Relaxed crystal structures

KNaZnP2O7 (P21/c), relaxed in r2SCAN:
{"group": "P2_1/c", "cell": {"a": 7.431, "b": 7.278, "c": 14.47, "beta": 120.21}, "sites": [["K", "4e", 0.0056, 0.206, 0.1018], ["Na", "4e", 0.486, 0.5247, 0.6125], ["Zn", "4e", 0.4489, 0.0198, 0.6205], ["P", "4e", 0.2254, 0.2137, 0.3993], ["P", "4e", 0.2286, 0.7179, 0.2046], ["O", "4e", 0.0089, 0.7052, 0.2028], ["O", "4e", 0.2122, 0.642, 0.6246], ["O", "4e", 0.2398, 0.0541, 0.4714], ["O", "4e", 0.2636, 0.0986, 0.9487], ["O", "4e", 0.2745, 0.5213, 0.1839], ["O", "4e", 0.3585, 0.1817, 0.3471], ["O", "4e", 0.3815, 0.7366, 0.822]]}

KNaZnAs2O7 (P21/c), relaxed in r2SCAN:
{"group": "P2_1/c", "cell": {"a": 7.646, "b": 7.467, "c": 14.74, "beta": 118.93}, "sites": [["K", "4e", -0.0014, 0.2136, 0.0931], ["Na", "4e", 0.4768, 0.5218, 0.6105], ["Zn", "4e", 0.4377, 0.0222, 0.6187], ["As", "4e", 0.23, 0.2219, 0.4003], ["As", "4e", 0.2313, 0.7209, 0.2118], ["O", "4e", 0.0029, 0.7035, 0.2148], ["O", "4e", 0.2066, 0.63, 0.6237], ["O", "4e", 0.2229, 0.0592, 0.4774], ["O", "4e", 0.2616, 0.0717, 0.9455], ["O", "4e", 0.2856, 0.5099, 0.1925], ["O", "4e", 0.3923, 0.1836, 0.356], ["O", "4e", 0.3929, 0.7321, 0.8366]]}

KNaCdP2O7 (P21/c), relaxed in r2SCAN:
{"group": "P2_1/c", "cell": {"a": 7.695, "b": 7.178, "c": 14.992, "beta": 120.6}, "sites": [["K", "4e", -0.0026, 0.1882, 0.1083], ["Na", "4e", 0.4728, 0.5377, 0.6066], ["Cd", "4e", 0.4581, 0.0476, 0.6143], ["P", "4e", 0.2292, 0.1932, 0.3902], ["P", "4e", 0.2081, 0.7003, 0.1834], ["O", "4e", 0.0078, 0.7089, 0.1945], ["O", "4e", 0.2003, 0.6412, 0.6158], ["O", "4e", 0.2665, 0.0042, 0.4451], ["O", "4e", 0.2932, 0.1428, 0.9634], ["O", "4e", 0.2089, 0.5072, 0.1416], ["O", "4e", 0.3289, 0.1944, 0.324], ["O", "4e", 0.3775, 0.7853, 0.7968]]}

KLiZnP2O7 (P21/c), relaxed in r2SCAN:
{"group": "P2_1/c", "cell": {"a": 7.29, "b": 6.788, "c": 15.182, "beta": 121.48}, "sites": [["K", "4e", -0.0007, 0.2328, 0.1163], ["Li", "4e", 0.4495, 0.5056, 0.61], ["Zn", "4e", 0.4566, 0.0062, 0.6164], ["P", "4e", 0.2377, 0.2424, 0.4114], ["P", "4e", 0.2376, 0.7421, 0.2068], ["O", "4e", 0.0006, 0.7366, 0.1929], ["O", "4e", 0.2566, 0.5772, 0.6555], ["O", "4e", 0.2584, 0.051, 0.4687], ["O", "4e", 0.2599, 0.073, 0.9697], ["O", "4e", 0.2594, 0.547, 0.1636], ["O", "4e", 0.3851, 0.2384, 0.3668], ["O", "4e", 0.3871, 0.7532, 0.8252]]}

RbNaZnP2O7 (P21/c), relaxed in r2SCAN:
{"group": "P2_1/c", "cell": {"a": 7.385, "b": 7.462, "c": 14.642, "beta": 119.97}, "sites": [["Rb", "4e", 0.0102, 0.214, 0.1016], ["Na", "4e", 0.4928, 0.5214, 0.6133], ["Zn", "4e", 0.4549, 0.0182, 0.622], ["P", "4e", 0.226, 0.2167, 0.4049], ["P", "4e", 0.2344, 0.7221, 0.2067], ["O", "4e", 0.0067, 0.7047, 0.1971], ["O", "4e", 0.2255, 0.6405, 0.63], ["O", "4e", 0.2374, 0.0647, 0.4776], ["O", "4e", 0.2622, 0.0985, 0.9513], ["O", "4e", 0.2901, 0.5314, 0.1898], ["O", "4e", 0.3641, 0.1833, 0.3557], ["O", "4e", 0.3751, 0.7316, 0.8237]]}

Na2ZnP2O7 (P21/c), relaxed in r2SCAN:
{"group": "P2_1/c", "cell": {"a": 7.587, "b": 6.78, "c": 14.492, "beta": 122.72}, "sites": [["Na", "4e", 1.0151, 0.1766, 0.1065], ["Na", "4e", 0.4627, 0.5459, 0.6037], ["Zn", "4e", 0.4437, 0.0365, 0.6195], ["P", "4e", 0.226, 0.1945, 0.3877], ["P", "4e", 0.2114, 0.6964, 0.189], ["O", "4e", 0.0202, 0.6905, 0.2087], ["O", "4e", 0.172, 0.6458, 0.6065], ["O", "4e", 0.2634, 0.0177, 0.4615], ["O", "4e", 0.2756, 0.107, 0.9423], ["O", "4e", 0.2271, 0.4879, 0.1538], ["O", "4e", 0.3345, 0.1644, 0.3246], ["O", "4e", 0.4023, 0.7675, 0.8041]]}

NaLiZnP2O7 (P21/c), relaxed in r2SCAN:
{"group": "P2_1/c", "cell": {"a": 7.288, "b": 6.243, "c": 15.234, "beta": 121.56}, "sites": [["Na", "4e", 0, 0.2368, 0.127], ["Li", "4e", 0.4245, 0.505, 0.6049], ["Zn", "4e", 0.4331, 0.0052, 0.6097], ["P", "4e", 0.2326, 0.2492, 0.4052], ["P", "4e", 0.2323, 0.7453, 0.2111], ["O", "4e", 0, 0.7395, 0.203], ["O", "4e", 0.2469, 0.5527, 0.6618], ["O", "4e", 0.2467, 0.0402, 0.461], ["O", "4e", 0.2412, 0.0504, 0.9611], ["O", "4e", 0.2404, 0.5377, 0.1602], ["O", "4e", 0.3913, 0.2477, 0.3678], ["O", "4e", 0.3917, 0.7598, 0.8279]]}
